Relaxed crystal structures

Mg4Pd7Ga6 (Im-3m), relaxed in r2SCAN:
{"group": "Im-3m", "cell": {"a": 8.184}, "sites": [["Mg", "8c", 0.25, 0.25, 0.25], ["Pd", "2a", 0, 0, 0], ["Pd", "12d", 0.25, 0, 0.5], ["Ga", "12e", 0.3099, 0, 0]]}

Th4Ru7Ge6 (Im-3m), relaxed in r2SCAN:
{"group": "Im-3m", "cell": {"a": 8.519}, "sites": [["Th", "8c", 0.25, 0.25, 0.25], ["Ru", "2a", 0, 0, 0], ["Ru", "12d", 0.25, 0, 0.5], ["Ge", "12e", 0.3224, 0, 0]]}

Pd7Cd4Ga6 (Im-3m), relaxed in r2SCAN:
{"group": "Im-3m", "cell": {"a": 8.263}, "sites": [["Cd", "8c", 0.25, 0.25, 0.25], ["Pd", "2a", 0, 0, 0], ["Pd", "12d", 0.25, 0, 0.5], ["Ga", "12e", 0.3079, 0, 0]]}

Zr4Ir7Ge6 (Im-3m), relaxed in r2SCAN:
{"group": "Im-3m", "cell": {"a": 8.187}, "sites": [["Zr", "8c", 0.25, 0.25, 0.25], ["Ir", "2a", 0, 0, 0], ["Ir", "12d", 0.25, 0, 0.5], ["Ge", "12e", 0.3148, 0, 0]]}
